Relaxed structures from a DFT study of C at the Σ11 (332)[1-10] symmetric tilt grain boundary in fcc Cu

They can include metastable forms and reference structures, such as a clean host or a free molecule. Learned potentials proposed many of the starting structures, and made any amorphous part.

A periodic cell (CCu248), relaxed in r2SCAN with the first 40 atoms held:
249
Lattice="10.1135 0 0 5.0567 11.8591 0 0 0 24.1077" pbc="T T T"
Cu 1.264 0.145 0.593
Cu 3.793 0.145 0.593
Cu 6.321 0.145 0.593
Cu 8.849 0.145 0.593
Cu 2.528 2.314 0.646
Cu 5.057 2.314 0.646
Cu 7.585 2.314 0.646
Cu 10.113 2.314 0.646
Cu 3.793 4.415 1.07
Cu 6.321 4.415 1.07
Cu 8.849 4.415 1.07
Cu 11.377 4.415 1.07
Cu 5.057 6.715 1.414
Cu 7.585 6.715 1.414
Cu 10.113 6.715 1.414
Cu 12.641 6.715 1.414
Cu 6.321 8.959 1.498
Cu 8.849 8.959 1.498
Cu 11.377 8.959 1.498
Cu 13.906 8.959 1.498
Cu 3.793 3.03 22.609
Cu 6.321 3.03 22.609
Cu 8.849 3.03 22.609
Cu 11.377 3.03 22.609
Cu 2.528 0.786 22.694
Cu 5.057 0.786 22.694
Cu 7.585 0.786 22.694
Cu 10.113 0.786 22.694
Cu 6.321 10.344 23.037
Cu 8.849 10.344 23.037
Cu 11.377 10.344 23.037
Cu 13.906 10.344 23.037
Cu 3.793 6.074 23.515
Cu 6.321 6.074 23.515
Cu 8.849 6.074 23.515
Cu 11.377 6.074 23.515
Cu 5.057 8.244 23.462
Cu 7.585 8.244 23.462
Cu 10.113 8.244 23.462
Cu 12.641 8.244 23.462
Cu 5.058 10.946 2.356
Cu 7.584 10.946 2.355
Cu 10.113 10.946 2.354
Cu 12.642 10.945 2.355
Cu 1.264 1.3 2.694
Cu 3.793 1.298 2.697
Cu 6.321 1.299 2.698
Cu 8.849 1.298 2.699
Cu 2.529 3.436 2.979
Cu 5.057 3.439 2.98
Cu 7.585 3.44 2.981
Cu 10.113 3.437 2.979
Cu 3.794 5.635 3.286
Cu 6.32 5.643 3.294
Cu 8.848 5.635 3.286
Cu 11.378 5.636 3.284
Cu 5.058 7.877 3.573
Cu 7.585 7.877 3.572
Cu 10.111 7.872 3.569
Cu 12.645 7.872 3.569
Cu 6.321 9.936 4.176
Cu 8.847 9.93 4.163
Cu 11.376 9.925 4.162
Cu 13.907 9.93 4.165
Cu 2.525 0.22 4.61
Cu 5.054 0.215 4.612
Cu 7.585 0.215 4.614
Cu 10.116 0.219 4.612
Cu 1.262 2.393 4.917
Cu 3.795 2.392 4.918
Cu 6.319 2.391 4.918
Cu 8.845 2.393 4.919
Cu 2.528 4.57 5.196
Cu 5.058 4.57 5.203
Cu 7.581 4.569 5.203
Cu 10.112 4.57 5.196
Cu 3.797 6.761 5.492
Cu 6.32 6.771 5.509
Cu 8.843 6.76 5.493
Cu 11.377 6.763 5.49
Cu 5.061 8.894 6.006
Cu 7.58 8.894 6.006
Cu 10.102 8.882 5.99
Cu 12.65 8.883 5.989
Cu 6.321 10.998 6.546
Cu 8.832 10.997 6.522
Cu 11.377 10.989 6.506
Cu 13.923 10.995 6.522
Cu 2.526 1.329 6.843
Cu 10.113 1.329 6.844
Cu 5.057 1.316 6.852
Cu 7.582 1.317 6.853
Cu 3.793 3.503 7.129
Cu 6.32 3.495 7.132
Cu 8.849 3.505 7.13
Cu 11.377 3.508 7.128
Cu 2.53 5.676 7.412
Cu 5.061 5.67 7.422
Cu 7.578 5.668 7.423
Cu 10.111 5.676 7.414
Cu 3.815 7.81 7.803
Cu 6.319 7.831 7.827
Cu 8.824 7.806 7.803
Cu 11.377 7.811 7.79
Cu 10.023 9.836 8.413
Cu 12.726 9.843 8.41
Cu 5.074 9.872 8.501
Cu 7.562 9.871 8.503
Cu 1.261 0.274 8.77
Cu 3.756 0.28 8.764
Cu 6.317 0.261 8.786
Cu 8.88 0.28 8.762
Cu 2.528 2.487 9.067
Cu 5.059 2.471 9.071
Cu 7.585 2.471 9.072
Cu 10.115 2.487 9.068
Cu 3.796 4.625 9.349
Cu 8.844 4.624 9.349
Cu 6.32 4.623 9.353
Cu 11.377 4.634 9.351
Cu 10.103 6.84 9.629
Cu 12.649 6.841 9.629
Cu 5.061 6.85 9.653
Cu 7.58 6.849 9.653
C 11.376 10.283 9.673
Cu 6.319 8.804 10.613
Cu 3.819 8.754 10.676
Cu 8.817 8.753 10.677
Cu 5.08 11.071 10.672
Cu 7.557 11.07 10.672
Cu 10.015 11.094 10.725
Cu 12.736 11.101 10.723
Cu 11.374 8.666 10.798
Cu 1.271 1.547 10.991
Cu 3.786 1.546 11.001
Cu 8.868 1.546 11.001
Cu 6.326 1.565 11.024
Cu 2.524 3.668 11.393
Cu 5.051 3.657 11.395
Cu 7.594 3.657 11.395
Cu 10.121 3.668 11.393
Cu 3.793 5.844 11.442
Cu 6.321 5.826 11.448
Cu 8.85 5.842 11.442
Cu 11.378 5.878 11.441
Cu 5.06 9.592 12.743
Cu 7.575 9.591 12.741
Cu 6.316 11.777 12.682
Cu 8.814 11.776 12.691
Cu 11.372 11.761 12.682
Cu 13.931 11.777 12.693
Cu 10.094 9.596 12.802
Cu 12.653 9.596 12.801
Cu 3.786 7.477 13.132
Cu 6.316 7.474 13.127
Cu 8.847 7.475 13.133
Cu 11.373 7.476 13.161
Cu 1.264 2.911 13.513
Cu 3.79 2.918 13.525
Cu 6.32 2.917 13.521
Cu 8.852 2.916 13.523
Cu 2.524 5.167 13.45
Cu 5.052 5.171 13.452
Cu 7.587 5.17 13.452
Cu 10.115 5.167 13.45
Cu 5.052 0.954 14.445
Cu 7.583 0.954 14.447
Cu 2.519 0.964 14.463
Cu 10.118 0.964 14.465
Cu 6.318 10.59 14.775
Cu 8.84 10.594 14.79
Cu 11.374 10.593 14.797
Cu 13.909 10.593 14.791
Cu 5.054 8.433 15.052
Cu 7.582 8.434 15.05
Cu 10.109 8.433 15.072
Cu 12.64 8.432 15.072
Cu 3.788 6.224 15.344
Cu 6.319 6.224 15.344
Cu 8.85 6.223 15.344
Cu 11.376 6.218 15.354
Cu 2.527 3.984 15.613
Cu 5.057 3.988 15.612
Cu 7.584 3.987 15.612
Cu 10.114 3.983 15.613
Cu 3.795 1.949 16.27
Cu 6.319 1.948 16.266
Cu 8.845 1.948 16.271
Cu 1.263 1.953 16.285
Cu 5.058 11.655 16.696
Cu 7.582 11.655 16.696
Cu 10.111 11.657 16.698
Cu 12.642 11.656 16.698
Cu 6.32 9.467 16.985
Cu 8.847 9.467 16.992
Cu 11.377 9.468 16.999
Cu 13.907 9.467 16.993
Cu 5.055 7.278 17.265
Cu 7.584 7.278 17.264
Cu 10.113 7.275 17.272
Cu 12.64 7.275 17.273
Cu 3.792 5.082 17.562
Cu 6.321 5.083 17.563
Cu 8.85 5.082 17.563
Cu 11.378 5.079 17.569
Cu 2.531 2.983 18.101
Cu 5.057 2.983 18.096
Cu 7.583 2.983 18.096
Cu 10.108 2.983 18.101
Cu 1.262 0.869 18.611
Cu 3.79 0.87 18.611
Cu 6.32 0.869 18.609
Cu 8.849 0.869 18.61
Cu 5.056 10.529 18.91
Cu 7.584 10.528 18.91
Cu 10.112 10.529 18.912
Cu 12.642 10.53 18.912
Cu 3.791 8.341 19.194
Cu 6.318 8.342 19.191
Cu 8.847 8.341 19.193
Cu 11.375 8.341 19.196
Cu 5.055 6.16 19.49
Cu 7.583 6.16 19.489
Cu 10.112 6.159 19.493
Cu 12.641 6.159 19.493
Cu 3.793 4.017 19.931
Cu 6.319 4.016 19.929
Cu 8.846 4.017 19.931
Cu 11.376 4.014 19.93
Cu 2.527 1.964 20.543
Cu 5.056 1.963 20.541
Cu 7.585 1.963 20.541
Cu 10.112 1.964 20.542
Cu 6.322 11.583 20.819
Cu 8.849 11.583 20.82
Cu 11.378 11.584 20.819
Cu 13.907 11.584 20.819
Cu 5.056 9.38 21.126
Cu 7.585 9.379 21.126
Cu 10.112 9.379 21.127
Cu 12.642 9.379 21.127
Cu 3.794 7.235 21.412
Cu 6.322 7.236 21.409
Cu 8.849 7.235 21.411
Cu 11.378 7.235 21.412
Cu 2.528 5.019 21.749
Cu 5.057 5.02 21.749
Cu 7.584 5.02 21.75
Cu 10.114 5.018 21.749

A periodic cell (CCu248), relaxed in r2SCAN with the first 40 atoms held:
249
Lattice="10.1135 0 0 5.0567 11.8591 0 0 0 24.1077" pbc="T T T"
Cu 1.264 0.145 0.593
Cu 3.793 0.145 0.593
Cu 6.321 0.145 0.593
Cu 8.849 0.145 0.593
Cu 2.528 2.314 0.646
Cu 5.057 2.314 0.646
Cu 7.585 2.314 0.646
Cu 10.113 2.314 0.646
Cu 3.793 4.415 1.07
Cu 6.321 4.415 1.07
Cu 8.849 4.415 1.07
Cu 11.377 4.415 1.07
Cu 5.057 6.715 1.414
Cu 7.585 6.715 1.414
Cu 10.113 6.715 1.414
Cu 12.641 6.715 1.414
Cu 6.321 8.959 1.498
Cu 8.849 8.959 1.498
Cu 11.377 8.959 1.498
Cu 13.906 8.959 1.498
Cu 3.793 3.03 22.609
Cu 6.321 3.03 22.609
Cu 8.849 3.03 22.609
Cu 11.377 3.03 22.609
Cu 2.528 0.786 22.694
Cu 5.057 0.786 22.694
Cu 7.585 0.786 22.694
Cu 10.113 0.786 22.694
Cu 6.321 10.344 23.037
Cu 8.849 10.344 23.037
Cu 11.377 10.344 23.037
Cu 13.906 10.344 23.037
Cu 3.793 6.074 23.515
Cu 6.321 6.074 23.515
Cu 8.849 6.074 23.515
Cu 11.377 6.074 23.515
Cu 5.057 8.244 23.462
Cu 7.585 8.244 23.462
Cu 10.113 8.244 23.462
Cu 12.641 8.244 23.462
Cu 5.056 10.947 2.361
Cu 7.584 10.947 2.359
Cu 10.112 10.946 2.359
Cu 12.64 10.947 2.361
Cu 1.262 1.304 2.698
Cu 3.79 1.303 2.699
Cu 6.319 1.306 2.697
Cu 8.846 1.307 2.696
Cu 2.526 3.446 2.983
Cu 5.053 3.448 2.985
Cu 7.583 3.449 2.984
Cu 10.111 3.449 2.984
Cu 3.789 5.647 3.292
Cu 6.319 5.649 3.295
Cu 8.846 5.649 3.294
Cu 11.375 5.647 3.291
Cu 5.055 7.882 3.574
Cu 7.583 7.882 3.576
Cu 10.111 7.883 3.572
Cu 12.64 7.883 3.573
Cu 6.319 9.937 4.179
Cu 8.845 9.936 4.178
Cu 11.374 9.937 4.177
Cu 13.903 9.937 4.178
Cu 2.525 0.223 4.617
Cu 5.054 0.225 4.613
Cu 7.582 0.227 4.615
Cu 10.109 0.225 4.614
Cu 1.26 2.405 4.919
Cu 3.789 2.405 4.918
Cu 6.317 2.408 4.919
Cu 8.845 2.407 4.92
Cu 2.524 4.588 5.207
Cu 5.052 4.589 5.207
Cu 7.581 4.59 5.21
Cu 10.11 4.589 5.206
Cu 3.79 6.783 5.506
Cu 6.318 6.784 5.514
Cu 8.846 6.785 5.513
Cu 11.373 6.783 5.504
Cu 5.054 8.899 6.014
Cu 7.58 8.901 6.016
Cu 10.107 8.9 6.012
Cu 12.637 8.899 6.011
Cu 6.311 11.003 6.538
Cu 8.847 11.004 6.537
Cu 11.373 11.003 6.535
Cu 13.901 11.003 6.537
Cu 2.522 1.338 6.839
Cu 5.052 1.337 6.842
Cu 7.579 1.338 6.845
Cu 10.106 1.336 6.843
Cu 3.788 3.519 7.131
Cu 6.316 3.522 7.134
Cu 8.843 3.521 7.134
Cu 11.371 3.52 7.131
Cu 2.522 5.702 7.432
Cu 5.051 5.7 7.427
Cu 7.581 5.705 7.437
Cu 10.109 5.699 7.427
Cu 3.791 7.854 7.836
Cu 6.321 7.865 7.849
Cu 8.84 7.866 7.849
Cu 11.367 7.855 7.835
Cu 5.042 9.898 8.493
Cu 7.578 9.918 8.471
Cu 10.114 9.9 8.489
Cu 12.634 9.905 8.472
Cu 1.255 0.281 8.757
Cu 3.784 0.281 8.757
Cu 6.311 0.28 8.759
Cu 8.842 0.28 8.76
Cu 2.522 2.48 9.062
Cu 5.051 2.479 9.066
Cu 7.578 2.479 9.074
Cu 10.105 2.478 9.066
Cu 3.787 4.625 9.353
Cu 6.313 4.624 9.355
Cu 8.839 4.623 9.356
Cu 11.365 4.621 9.355
Cu 10.075 6.836 9.65
Cu 12.635 6.84 9.638
Cu 5.08 6.837 9.65
Cu 7.577 6.853 9.681
Cu 3.801 8.82 10.571
Cu 6.318 8.842 10.551
Cu 8.831 8.844 10.55
Cu 11.349 8.819 10.572
Cu 5.046 11.073 10.647
Cu 7.575 11.09 10.643
Cu 10.105 11.07 10.646
Cu 12.632 11.098 10.635
Cu 1.26 1.525 10.98
Cu 3.79 1.525 10.981
Cu 6.31 1.527 10.995
Cu 8.852 1.527 10.995
Cu 2.521 3.626 11.396
Cu 5.04 3.644 11.4
Cu 7.579 3.619 11.406
Cu 10.115 3.643 11.399
Cu 3.792 5.823 11.457
Cu 6.319 5.795 11.458
Cu 8.836 5.794 11.459
Cu 11.365 5.821 11.459
C 12.629 7.544 11.572
Cu 8.836 11.735 12.649
Cu 12.632 9.547 12.701
Cu 5.074 9.569 12.721
Cu 7.575 9.554 12.7
Cu 10.075 9.567 12.722
Cu 6.313 11.737 12.65
Cu 11.37 11.715 12.65
Cu 13.892 11.716 12.651
Cu 6.314 7.445 13.135
Cu 8.831 7.444 13.136
Cu 3.795 7.452 13.165
Cu 11.35 7.454 13.164
Cu 1.255 2.891 13.535
Cu 3.787 2.891 13.534
Cu 6.314 2.891 13.537
Cu 8.841 2.889 13.538
Cu 2.519 5.102 13.486
Cu 5.05 5.138 13.466
Cu 7.575 5.139 13.465
Cu 10.1 5.138 13.466
Cu 2.52 0.92 14.428
Cu 5.048 0.918 14.423
Cu 7.575 0.911 14.424
Cu 10.104 0.918 14.425
Cu 6.312 10.562 14.758
Cu 8.837 10.561 14.757
Cu 11.368 10.552 14.754
Cu 13.894 10.552 14.755
Cu 7.574 8.417 15.046
Cu 5.05 8.409 15.056
Cu 10.098 8.409 15.054
Cu 12.631 8.414 15.077
Cu 3.786 6.201 15.364
Cu 6.311 6.207 15.351
Cu 8.839 6.206 15.351
Cu 11.365 6.202 15.364
Cu 2.522 3.968 15.642
Cu 5.05 3.971 15.628
Cu 7.578 3.974 15.626
Cu 10.106 3.97 15.628
Cu 1.255 1.922 16.25
Cu 3.787 1.922 16.249
Cu 6.315 1.922 16.244
Cu 8.839 1.922 16.244
Cu 5.047 11.631 16.673
Cu 7.578 11.633 16.676
Cu 10.108 11.632 16.671
Cu 12.634 11.629 16.675
Cu 6.315 9.453 16.981
Cu 8.841 9.454 16.98
Cu 11.369 9.454 16.985
Cu 13.901 9.453 16.986
Cu 5.05 7.266 17.276
Cu 7.577 7.268 17.263
Cu 10.104 7.266 17.274
Cu 12.634 7.263 17.279
Cu 3.789 5.069 17.582
Cu 6.314 5.073 17.572
Cu 8.845 5.074 17.571
Cu 11.371 5.069 17.582
Cu 2.522 2.962 18.087
Cu 5.052 2.962 18.085
Cu 7.579 2.966 18.082
Cu 10.106 2.962 18.084
Cu 1.256 0.851 18.593
Cu 3.787 0.852 18.593
Cu 6.315 0.854 18.592
Cu 8.841 0.854 18.593
Cu 5.052 10.52 18.902
Cu 7.579 10.519 18.903
Cu 10.107 10.52 18.901
Cu 12.637 10.52 18.904
Cu 3.786 8.336 19.195
Cu 6.315 8.336 19.191
Cu 8.841 8.336 19.191
Cu 11.371 8.336 19.194
Cu 5.05 6.154 19.498
Cu 7.579 6.155 19.492
Cu 10.108 6.155 19.497
Cu 12.636 6.153 19.499
Cu 3.789 4.001 19.928
Cu 6.316 4.005 19.924
Cu 8.845 4.005 19.924
Cu 11.372 4.001 19.928
Cu 2.523 1.95 20.53
Cu 5.052 1.951 20.532
Cu 7.579 1.953 20.532
Cu 10.108 1.951 20.532
Cu 6.319 11.578 20.815
Cu 8.846 11.578 20.814
Cu 11.375 11.579 20.814
Cu 13.904 11.58 20.814
Cu 5.055 9.378 21.124
Cu 7.582 9.377 21.125
Cu 10.11 9.378 21.124
Cu 12.639 9.378 21.125
Cu 3.79 7.235 21.413
Cu 6.319 7.234 21.411
Cu 8.846 7.234 21.411
Cu 11.375 7.235 21.413
Cu 2.527 5.015 21.746
Cu 5.056 5.016 21.747
Cu 7.584 5.015 21.746
Cu 10.112 5.016 21.747

A periodic cell (CCu248), relaxed in r2SCAN with the first 40 atoms held:
249
Lattice="10.1135 0 0 5.0567 11.8591 0 0 0 24.1077" pbc="T T T"
Cu 1.264 0.145 0.593
Cu 3.793 0.145 0.593
Cu 6.321 0.145 0.593
Cu 8.849 0.145 0.593
Cu 2.528 2.314 0.646
Cu 5.057 2.314 0.646
Cu 7.585 2.314 0.646
Cu 10.113 2.314 0.646
Cu 3.793 4.415 1.07
Cu 6.321 4.415 1.07
Cu 8.849 4.415 1.07
Cu 11.377 4.415 1.07
Cu 5.057 6.715 1.414
Cu 7.585 6.715 1.414
Cu 10.113 6.715 1.414
Cu 12.641 6.715 1.414
Cu 6.321 8.959 1.498
Cu 8.849 8.959 1.498
Cu 11.377 8.959 1.498
Cu 13.906 8.959 1.498
Cu 3.793 3.03 22.609
Cu 6.321 3.03 22.609
Cu 8.849 3.03 22.609
Cu 11.377 3.03 22.609
Cu 2.528 0.786 22.694
Cu 5.057 0.786 22.694
Cu 7.585 0.786 22.694
Cu 10.113 0.786 22.694
Cu 6.321 10.344 23.037
Cu 8.849 10.344 23.037
Cu 11.377 10.344 23.037
Cu 13.906 10.344 23.037
Cu 3.793 6.074 23.515
Cu 6.321 6.074 23.515
Cu 8.849 6.074 23.515
Cu 11.377 6.074 23.515
Cu 5.057 8.244 23.462
Cu 7.585 8.244 23.462
Cu 10.113 8.244 23.462
Cu 12.641 8.244 23.462
Cu 5.057 10.948 2.359
Cu 7.585 10.947 2.359
Cu 10.113 10.945 2.361
Cu 12.642 10.946 2.358
Cu 1.265 1.299 2.702
Cu 3.794 1.296 2.703
Cu 6.32 1.296 2.702
Cu 8.849 1.298 2.701
Cu 2.528 3.438 2.983
Cu 5.056 3.436 2.98
Cu 7.585 3.437 2.982
Cu 10.113 3.438 2.983
Cu 3.793 5.638 3.286
Cu 6.321 5.637 3.285
Cu 8.85 5.641 3.288
Cu 11.377 5.641 3.289
Cu 5.057 7.877 3.567
Cu 7.588 7.877 3.569
Cu 10.113 7.882 3.573
Cu 12.64 7.877 3.569
Cu 6.321 9.929 4.168
Cu 8.847 9.937 4.178
Cu 11.378 9.936 4.176
Cu 13.904 9.93 4.167
Cu 2.529 0.215 4.623
Cu 5.057 0.215 4.632
Cu 7.584 0.215 4.621
Cu 10.113 0.214 4.622
Cu 1.264 2.394 4.926
Cu 3.792 2.393 4.923
Cu 6.32 2.393 4.922
Cu 8.847 2.395 4.925
Cu 2.526 4.576 5.201
Cu 5.056 4.571 5.199
Cu 7.586 4.575 5.199
Cu 10.113 4.575 5.201
Cu 3.792 6.77 5.49
Cu 6.321 6.77 5.489
Cu 8.852 6.771 5.5
Cu 11.374 6.77 5.501
Cu 5.055 8.888 5.997
Cu 7.588 8.887 5.998
Cu 10.112 8.9 6.007
Cu 12.636 8.887 5.999
Cu 6.323 10.98 6.535
Cu 13.9 10.979 6.534
Cu 8.847 10.991 6.561
Cu 11.378 10.991 6.561
Cu 10.114 1.33 6.84
Cu 2.533 1.325 6.855
Cu 5.058 1.33 6.854
Cu 7.581 1.326 6.854
Cu 3.79 3.509 7.134
Cu 6.322 3.509 7.133
Cu 8.848 3.515 7.138
Cu 11.378 3.515 7.139
Cu 2.529 5.69 7.413
Cu 5.056 5.683 7.406
Cu 7.582 5.689 7.411
Cu 10.112 5.686 7.421
Cu 3.785 7.833 7.807
Cu 6.326 7.832 7.805
Cu 8.853 7.84 7.819
Cu 11.371 7.84 7.819
Cu 5.055 9.826 8.475
Cu 7.587 9.859 8.498
Cu 10.109 9.871 8.511
Cu 12.634 9.856 8.5
Cu 1.309 0.23 8.755
Cu 8.804 0.225 8.752
Cu 3.803 0.269 8.777
Cu 6.309 0.269 8.778
Cu 2.542 2.494 9.09
Cu 5.054 2.488 9.074
Cu 7.565 2.493 9.09
Cu 10.11 2.524 9.09
Cu 3.791 4.645 9.347
Cu 6.316 4.644 9.346
Cu 8.843 4.655 9.354
Cu 11.379 4.654 9.354
Cu 5.056 6.854 9.62
Cu 7.587 6.857 9.633
Cu 10.112 6.865 9.648
Cu 12.637 6.858 9.634
C 10.11 0.837 10.059
Cu 8.852 8.787 10.621
Cu 11.374 8.789 10.618
Cu 3.784 8.733 10.658
Cu 6.328 8.73 10.661
Cu 5.061 10.887 10.687
Cu 7.621 11.022 10.663
Cu 12.613 11.023 10.664
Cu 10.116 11.065 10.659
Cu 3.811 1.554 11.014
Cu 6.297 1.555 11.015
Cu 1.34 1.641 11.182
Cu 8.766 1.636 11.183
Cu 2.56 3.718 11.412
Cu 5.056 3.681 11.393
Cu 7.552 3.716 11.412
Cu 10.112 3.735 11.43
Cu 3.802 5.881 11.439
Cu 6.312 5.879 11.438
Cu 8.842 5.878 11.448
Cu 11.385 5.877 11.449
Cu 7.594 9.546 12.741
Cu 12.638 9.545 12.742
Cu 10.116 9.57 12.733
Cu 6.328 11.661 12.662
Cu 8.851 11.732 12.653
Cu 11.385 11.731 12.651
Cu 13.909 11.659 12.663
Cu 5.059 9.508 12.769
Cu 3.784 7.443 13.178
Cu 6.331 7.442 13.178
Cu 8.856 7.473 13.161
Cu 11.374 7.472 13.162
Cu 3.796 2.92 13.53
Cu 6.323 2.921 13.529
Cu 2.531 5.187 13.462
Cu 5.058 5.166 13.453
Cu 7.585 5.187 13.462
Cu 10.114 5.199 13.466
Cu 1.27 2.951 13.553
Cu 8.847 2.95 13.553
Cu 2.518 0.941 14.404
Cu 5.059 0.938 14.416
Cu 7.6 0.941 14.401
Cu 10.116 0.939 14.397
Cu 6.317 10.569 14.784
Cu 8.848 10.58 14.768
Cu 11.379 10.581 14.767
Cu 13.911 10.569 14.784
Cu 5.058 8.416 15.081
Cu 7.586 8.43 15.073
Cu 10.115 8.436 15.068
Cu 12.643 8.43 15.073
Cu 3.795 6.212 15.371
Cu 6.318 6.213 15.371
Cu 8.848 6.227 15.365
Cu 11.38 6.226 15.365
Cu 2.533 3.992 15.624
Cu 5.059 3.983 15.62
Cu 7.585 3.995 15.625
Cu 10.115 3.998 15.626
Cu 1.263 1.943 16.235
Cu 3.789 1.937 16.235
Cu 6.33 1.938 16.233
Cu 8.854 1.944 16.233
Cu 5.059 11.658 16.678
Cu 7.586 11.654 16.675
Cu 10.115 11.653 16.677
Cu 12.644 11.655 16.674
Cu 6.323 9.47 16.997
Cu 8.851 9.471 16.99
Cu 11.381 9.471 16.989
Cu 13.91 9.469 16.996
Cu 5.058 7.277 17.287
Cu 7.584 7.279 17.28
Cu 10.114 7.282 17.277
Cu 12.644 7.279 17.28
Cu 3.795 5.079 17.58
Cu 6.322 5.08 17.58
Cu 8.851 5.084 17.577
Cu 11.38 5.083 17.577
Cu 2.528 2.973 18.08
Cu 5.059 2.969 18.074
Cu 7.588 2.974 18.079
Cu 10.114 2.974 18.081
Cu 1.265 0.868 18.594
Cu 3.792 0.867 18.594
Cu 6.321 0.867 18.593
Cu 8.849 0.868 18.593
Cu 5.058 10.534 18.907
Cu 7.587 10.533 18.906
Cu 10.114 10.533 18.903
Cu 12.642 10.533 18.905
Cu 3.792 8.347 19.2
Cu 6.321 8.346 19.2
Cu 8.849 8.346 19.197
Cu 11.377 8.346 19.196
Cu 5.056 6.161 19.502
Cu 7.584 6.162 19.5
Cu 10.113 6.162 19.498
Cu 12.641 6.162 19.5
Cu 3.794 4.008 19.92
Cu 6.32 4.008 19.921
Cu 8.85 4.01 19.924
Cu 11.378 4.01 19.923
Cu 2.529 1.96 20.534
Cu 5.057 1.958 20.534
Cu 7.585 1.959 20.533
Cu 10.114 1.959 20.534
Cu 6.322 11.586 20.814
Cu 8.85 11.586 20.814
Cu 11.378 11.586 20.814
Cu 13.906 11.586 20.814
Cu 5.057 9.384 21.127
Cu 7.586 9.384 21.127
Cu 10.114 9.384 21.124
Cu 12.642 9.384 21.126
Cu 3.792 7.239 21.415
Cu 6.321 7.239 21.415
Cu 8.85 7.239 21.414
Cu 11.377 7.239 21.415
Cu 2.53 5.017 21.746
Cu 5.057 5.016 21.745
Cu 7.584 5.016 21.746
Cu 10.114 5.018 21.746
